Relaxed structures from a DFT study of an As dangling bond (backed by two Ga and one In) near the interface of Al2O3 on In0.5Ga0.5As(110)

They can include metastable forms and reference structures, such as a clean host or a free molecule. Learned potentials proposed many of the starting structures, and made any amorphous part.

A periodic cell (Al120As108Ga60H7In48O180, net moment 1 μB), relaxed in HSE06:
523
Lattice="11.849 12.4576 0 -11.849 12.4576 0 0.4713 -0.3127 30.4117" pbc="T T T"
As 1.637 4.098 0.168
As -4.486 8.249 0.187
As 1.624 8.195 0.209
As 7.357 8.252 0.191
As 1.634 16.557 0.171
As 1.616 20.65 0.21
As -10.227 12.389 0.323
As 1.617 12.397 0.331
As -4.031 16.586 0.446
As 7.816 16.59 0.426
Ga 3.091 6.15 0.504
Ga 3.087 18.614 0.502
Ga -2.765 14.356 0.649
Ga 9.079 14.357 0.635
Ga -2.944 6.443 0.662
Ga -2.9 10.021 0.718
Ga 8.941 10.024 0.726
Ga -2.949 18.906 0.669
Ga -9.116 10.254 0.839
As -4.094 12.269 0.832
As 7.749 12.272 0.837
Ga 2.716 10.262 0.862
Ga -9.112 14.511 0.878
Ga 2.735 14.515 0.891
H -3.279 12.281 2.112
H 8.569 12.291 2.113
In 0.223 4.097 2.376
In 0.216 16.558 2.38
In -5.784 8.178 2.474
In 0.273 8.186 2.455
In 6.062 8.179 2.478
In -11.681 12.323 2.506
In 0.162 12.327 2.515
In -5.733 16.584 2.508
In 6.117 16.589 2.493
In 0.269 20.646 2.455
As -1.36 1.999 2.633
As 4.444 6.131 2.595
As -1.409 6.168 2.568
As -7.437 10.219 2.631
As -1.401 10.21 2.648
As 4.409 10.223 2.635
As -7.391 14.535 2.627
As 4.458 14.54 2.633
As -1.414 18.628 2.575
As 4.442 18.59 2.591
In -6.004 12.36 2.697
In 5.842 12.363 2.7
As -1.363 14.458 2.651
As -1.404 22.669 2.651
As 1.69 4.071 4.593
Ga -2.819 6.137 4.64
As -4.226 8.192 4.601
As 1.735 8.173 4.635
As 7.622 8.195 4.603
As -10.128 12.351 4.638
As 1.719 12.353 4.643
As -4.198 16.513 4.637
As 1.685 16.53 4.596
As 7.656 16.514 4.621
Ga -2.823 18.595 4.646
As 1.734 20.63 4.633
Ga 3.126 6.105 4.672
Ga -8.782 10.258 4.715
Ga -2.86 10.262 4.663
Ga 3.066 10.261 4.716
Ga 8.988 10.266 4.663
As -4.255 12.35 4.677
As 7.594 12.354 4.676
Ga -2.854 14.426 4.669
Ga 9.001 14.426 4.652
Ga -8.785 14.461 4.699
Ga 3.062 14.464 4.705
Ga 3.124 18.562 4.668
As -1.485 1.957 6.731
In 0.107 4.038 6.681
As -1.485 6.114 6.728
As 4.458 6.103 6.748
In -5.803 8.176 6.703
In 0.106 8.187 6.681
In 6.048 8.18 6.704
As -1.484 10.273 6.718
As 4.462 10.267 6.75
In 0.114 12.35 6.713
In -5.792 16.492 6.731
In 0.101 16.493 6.686
In 6.061 16.493 6.715
As -1.49 18.569 6.734
As 4.455 18.556 6.743
In 0.102 20.643 6.676
As -1.485 22.731 6.716
In 0.116 24.804 6.706
As -7.391 10.26 6.758
In -5.814 12.35 6.782
In 6.04 12.357 6.783
As -7.41 14.428 6.766
As -1.494 14.413 6.752
As 4.439 14.432 6.768
As 1.675 4.03 8.79
Ga -2.846 6.101 8.81
Ga 3.056 6.099 8.786
As -4.214 8.176 8.792
As 1.692 8.183 8.768
As 7.638 8.179 8.79
Ga -8.792 10.246 8.802
Ga -2.85 10.256 8.784
Ga 3.066 10.256 8.792
Ga 8.999 10.263 8.782
As -10.157 12.329 8.801
As 1.692 12.336 8.805
As 7.635 12.343 8.849
Ga -8.805 14.416 8.824
Ga -2.852 14.405 8.845
Ga 3.05 14.421 8.832
Ga 9.013 14.408 8.823
As -4.222 16.475 8.836
As 1.663 16.482 8.799
As 7.64 16.478 8.812
Ga 3.049 18.55 8.78
Ga -2.854 18.555 8.815
As 1.683 20.631 8.764
As -4.221 12.333 8.854
As 4.449 6.087 10.83
As 4.464 10.252 10.825
As 4.44 18.532 10.82
In 0.087 20.627 10.84
As -1.506 22.712 10.849
As -1.49 1.944 10.919
In 0.11 4.013 10.898
As -1.482 6.096 10.893
In -5.825 8.15 10.861
In 0.118 8.176 10.86
In 6.036 8.161 10.865
As -7.406 10.232 10.857
As -1.498 10.254 10.851
In -5.854 12.336 10.906
In 0.11 12.33 10.896
In 11.96 12.324 10.891
In 6.02 12.353 10.917
As -7.448 14.399 10.909
As 4.415 14.409 10.911
In -5.835 16.454 10.91
In 0.094 16.461 10.91
In 6.038 16.459 10.891
As -1.504 18.539 10.902
As -1.516 14.391 10.955
Ga -2.965 10.264 12.843
Ga 3.122 6.07 12.899
As 1.762 8.161 12.897
Ga -8.755 10.205 12.923
Ga 3.153 10.237 12.905
Ga 8.885 10.274 12.853
Ga 3.086 18.532 12.871
As 1.699 20.598 12.896
As 1.73 4.018 12.968
Ga -2.878 6.069 12.951
As -4.256 8.142 12.96
As 7.582 8.145 12.973
As -10.116 12.282 12.963
As -4.328 12.335 13.035
As 1.741 12.291 12.955
As 7.556 12.361 13.027
Ga -8.777 14.388 13.014
Ga -2.929 14.393 13.028
Ga 3.1 14.383 13.026
Ga 8.979 14.388 13.002
As -4.307 16.46 13.047
As 1.722 16.454 12.974
As 7.592 16.468 13.005
Ga -2.922 18.512 12.951
As -1.562 10.207 14.818
In -0.061 20.595 14.833
In 0.06 8.191 14.874
As 4.545 10.293 14.941
In 11.86 12.239 14.928
In 0.026 12.261 14.924
As -1.606 22.663 14.854
As -1.386 1.946 15.02
As -1.471 6.073 14.993
As 4.387 6.06 15.024
As -7.403 10.18 15.021
As -1.431 14.383 15.05
As -1.536 18.452 14.994
As 4.378 18.538 14.967
In 0.167 4.027 15.063
In -5.825 8.102 15.065
In 5.991 8.125 15.077
As 4.463 14.392 15.146
In 0.163 16.465 15.076
In 6.014 16.471 15.127
In -5.853 12.313 15.223
As -7.432 14.428 15.157
In -5.791 16.446 15.244
In 6.205 12.365 15.322
Ga 2.582 6.429 16.692
Ga 2.595 18.816 16.66
Ga -9.116 9.954 16.774
Ga 2.924 10.163 16.761
Ga -2.872 10.079 16.88
Ga 8.905 10.19 16.928
As -10.16 12.245 16.946
As 1.666 12.33 16.944
Ga -2.852 5.956 17.042
Ga 2.837 14.476 17.02
As 7.907 16.223 16.99
As 1.235 8.388 17.113
As -3.928 12.322 17.07
Ga -9.035 14.453 17.053
Ga -2.864 18.377 17.086
As 1.08 20.65 17.088
As -4.282 8.004 17.225
As 7.558 7.987 17.202
As 1.468 4.216 17.337
Ga 9.602 14.13 17.346
As -4.017 16.211 17.271
As 1.516 16.662 17.318
As 7.797 12.366 17.432
Ga -2.191 14.351 17.418
H 3.798 10.118 18.084
H -8.355 9.521 18.21
O 3.525 6.711 18.332
O -1.508 10.039 18.29
H 7.108 16.364 18.269
O 3.589 19.154 18.259
O -1.537 22.422 18.291
O -1.11 2.824 18.479
O -0.939 15.348 18.491
O -1.904 5.567 18.867
O -8.457 13.959 18.887
O 3.436 13.96 18.906
O -6.99 16.573 18.867
O -1.874 17.987 18.889
O 10.513 12.939 18.965
O -1.389 13.028 18.983
Al -0.551 4.433 19.091
O 5.009 16.605 19.14
Al 10.978 11.325 19.195
Al -0.852 11.417 19.179
Al -0.441 16.974 19.155
Al 3.722 5.305 19.34
Al -9.742 12.638 19.293
Al 2.15 12.63 19.299
Al -5.294 16.398 19.322
Al 3.856 17.873 19.414
Al 3.872 20.508 19.38
Al 3.874 7.839 19.629
O 5.183 9.006 19.628
O -6.588 9.18 19.605
Al 7.028 8.359 19.66
Al -4.791 8.545 19.672
Al -2.089 9.184 19.75
O 8.008 9.818 19.71
O -3.781 9.979 19.695
O 0.795 11.232 19.735
Al -2.137 21.543 19.732
O 0.788 23.649 19.737
O -3.07 7.75 19.916
O -3.088 20.08 19.878
Al -0.678 1.822 19.953
O -5.542 11.745 20.003
Al -0.62 14.331 19.975
O -5.853 14.856 20.044
Al -7.758 15.224 19.958
Al 4.037 15.232 19.981
O 6.25 11.59 20.051
O 2.77 4.11 20.219
O -8.615 11.325 20.193
O 3.218 11.298 20.24
O 2.819 16.653 20.219
O 1.103 1.381 20.26
Al -2.853 6.102 20.265
Al 4.868 10.604 20.345
Al -6.923 10.756 20.343
O 1.151 13.854 20.271
Al -2.914 18.439 20.26
O 2.286 20.862 20.291
O 0.71 5.752 20.415
O 2.3 8.398 20.357
O 5.959 14.824 20.449
Al 6.255 16.553 20.408
O -4.585 17.707 20.402
O 0.702 18.19 20.39
O 4.574 19.16 20.424
O -4.504 5.479 20.535
O 4.499 6.419 20.503
Al 1.887 10.14 20.523
Al 1.918 22.598 20.511
O -0.879 3.633 20.742
O -0.548 8.61 20.668
O 10.046 10.75 20.737
Al 8.047 11.183 20.743
Al 6.3 13.167 20.741
Al -5.436 13.329 20.669
O -0.58 21.013 20.659
O -1.752 10.822 20.76
Al -3.716 11.299 20.791
O -0.834 16.092 20.766
Al 0.787 7.436 20.905
Al 0.796 19.898 20.865
O -3.709 13.102 21.027
O 8.026 12.974 21.099
O 6.677 7.778 21.385
O -5.137 8.073 21.442
Al 1.64 4.634 21.475
Al 1.688 17.13 21.488
Al 5.891 6.019 21.565
Al -5.938 6.45 21.58
O 10.646 13.648 21.643
O -8.268 14.619 21.603
O -1.12 13.671 21.671
O 3.574 14.668 21.658
Al 1.9 1.819 21.772
Al 1.893 14.288 21.8
O -2.017 5.968 21.87
O 5.406 17.089 21.87
O -2.047 18.402 21.87
Al -0.664 22.432 21.943
Al -0.65 10.005 21.979
O 1.201 10.02 22.147
O 4.996 10.162 22.101
O -6.808 10.436 22.119
O 5.221 12.878 22.053
O -6.367 13.188 22.087
O -6.566 16.717 22.072
O 1.2 22.447 22.12
Al -1.633 4.226 22.234
Al -2.771 13.935 22.217
Al 8.998 13.864 22.216
Al -1.567 16.709 22.248
O 7.727 10.43 22.365
O -4.085 10.62 22.421
O 1.154 3.211 22.512
Al 6.452 9.141 22.494
O 1.191 15.71 22.52
Al -5.398 9.396 22.58
O 8.75 15.609 22.583
O -3 15.655 22.619
O 2.54 5.471 22.73
O 0.55 7.155 22.713
O 2.636 17.976 22.7
O 0.574 19.568 22.681
O -10.429 12.987 22.916
Al -6.912 14.846 22.886
Al -1.23 7.203 23.001
Al 11.483 12.907 23.015
O 1.455 13.002 22.96
Al 4.832 14.448 22.983
Al -1.218 19.639 22.986
O 5.16 6.533 23.121
Al -0.336 12.921 23.059
O -1.439 8.937 23.175
Al 4.779 11.6 23.218
Al -6.992 11.911 23.196
O 5.19 19.132 23.165
O -1.415 21.368 23.161
O -0.792 11.292 23.305
O 11.045 11.27 23.259
Al 4.33 17.553 23.324
Al 4.209 5.045 23.363
O -0.71 4.407 23.706
Al 1.978 9.694 23.704
O 8.915 12.886 23.688
O -2.871 12.983 23.7
O -0.643 16.916 23.715
Al 1.967 22.214 23.692
O 2.896 8.209 23.796
O 2.895 20.727 23.83
Al 1.931 6.671 23.916
Al 7.947 11.357 23.897
O 6.455 14.444 23.861
O -5.331 14.663 23.94
Al 1.968 19.152 23.902
Al -3.871 11.501 23.994
O 4.299 15.925 24.02
O 6.149 8.682 24.146
O 3.224 10.92 24.12
O -8.703 11.056 24.099
O 4.116 13.216 24.149
O -7.736 13.354 24.058
Al 7.606 15.771 24.09
Al -4.11 15.911 24.102
O -5.736 8.834 24.191
O 6.265 11.699 24.173
O -5.558 11.877 24.234
O -7.633 15.962 24.176
O -0.699 1.579 24.319
Al 0.473 2.989 24.287
Al 0.517 15.51 24.299
Al 4.534 7.628 24.355
Al -9.446 12.988 24.425
O -0.619 14.075 24.351
Al 4.521 20.174 24.402
Al 2.381 13.066 24.488
O -1.725 6.741 24.613
Al -1.124 10.083 24.598
O 6.95 17.232 24.623
O -4.7 17.383 24.646
O -1.704 19.211 24.619
Al -1.123 22.532 24.571
O 3.545 6.074 24.903
O 0.706 9.72 24.899
O 8.874 10.29 24.928
O 3.592 18.542 24.892
O 0.701 22.194 24.891
O 2.024 2.195 24.963
O -2.972 10.36 24.968
O 2.099 14.739 24.956
Al -0.614 5.353 25.245
Al -5.704 13.398 25.189
Al 9.488 13.736 25.201
Al -2.281 13.818 25.225
Al 5.999 13.135 25.256
O 8.82 15.383 25.326
Al -0.586 17.846 25.266
O 0.886 6.432 25.392
O -2.93 15.463 25.361
O 0.924 18.915 25.388
Al -8.205 15.186 25.598
Al 3.727 15.307 25.566
O 0.241 3.857 25.837
Al -5.296 8.539 25.897
Al 6.548 8.523 25.876
Al -8.554 11.02 25.947
O -4.053 13.044 25.938
O 7.712 12.957 25.95
O 0.272 16.345 25.857
O -4.321 7.036 26.042
Al 3.335 11.046 25.955
O -9.77 12.293 26.037
O 2.078 12.29 26.028
Al -2.573 7.047 26.145
O -7.014 8.165 26.132
O 4.816 8.191 26.077
O -4.309 19.525 26.132
Al -2.561 19.526 26.151
O -6.954 11.275 26.324
O 4.936 11.505 26.291
O -6.83 14.236 26.335
O 5.017 14.286 26.324
Al -4.955 17.815 26.291
Al 6.863 17.784 26.254
O -1.075 22.803 26.347
O -1.062 10.314 26.375
Al 3.77 5.594 26.61
Al 3.793 18.122 26.622
O -1.656 5.657 26.739
O 3.009 16.494 26.725
O 2.979 3.972 26.75
O 2.531 9.728 26.801
Al 0.669 9.958 26.76
Al -2.851 10.111 26.788
Al 8.987 10.121 26.757
O 10.087 13.883 26.849
O -1.626 18.148 26.76
O 2.502 22.163 26.813
Al 0.649 22.428 26.754
O -4.683 9.812 26.942
O 7.137 9.849 26.879
O -1.704 13.917 26.875
O 5.373 5.43 26.994
O 5.382 17.89 27.034
Al 1.19 6.828 27.14
Al 8.986 15.513 27.127
Al 1.199 19.317 27.142
Al 1.305 3.676 27.239
Al -2.83 15.542 27.167
O -2.386 8.377 27.275
Al 1.346 16.165 27.252
O -2.384 20.864 27.281
O 2.911 6.964 27.422
O 2.913 19.451 27.441
Al 3.75 8.569 27.47
O -4.112 16.775 27.494
O 7.735 16.774 27.457
Al 3.751 21.055 27.511
O 0.322 8.293 27.586
O 0.301 20.763 27.583
Al -6.095 10.696 27.705
Al 5.763 10.751 27.662
Al -3.918 12.818 27.702
Al 7.922 12.814 27.707
O 0.934 1.988 27.814
Al -10.083 12.801 27.783
Al 1.776 12.805 27.797
O 0.972 14.466 27.817
O 0.739 5.28 27.939
O 0.514 11.486 27.94
O 0.766 17.765 27.949
O 0.497 23.943 27.944
O -2.755 11.498 27.956
O 9.076 11.482 27.96
Al -6.878 13.648 28.073
Al 4.965 13.682 28.069
Al -0.773 1.861 28.219
O -5.554 12.325 28.248
O -1.447 3.515 28.289
Al -0.998 5.218 28.326
O 6.288 12.347 28.284
O -8.464 13.044 28.267
O 3.4 13.022 28.264
Al -0.733 14.347 28.253
O -3.767 14.456 28.272
O 8.054 14.46 28.259
O -1.419 15.999 28.327
Al -0.968 17.702 28.345
O 4.753 9.582 28.432
O -7.086 9.536 28.537
Al -1.172 8.262 28.61
Al -1.181 20.733 28.618
Al -1.109 11.502 28.767
Al 10.722 11.494 28.769
Al 6.961 15.787 28.829
Al -4.878 15.767 28.851
O -6.387 15.004 29.008
O 5.443 15.041 29.003
O -1.337 6.61 29.334
O -1.333 19.084 29.353
O -1.266 9.828 29.471
O -1.135 13.186 29.499
O 10.684 13.18 29.487
O -1.269 22.29 29.49
H 4.638 5.846 29.765
H 4.631 18.302 29.762
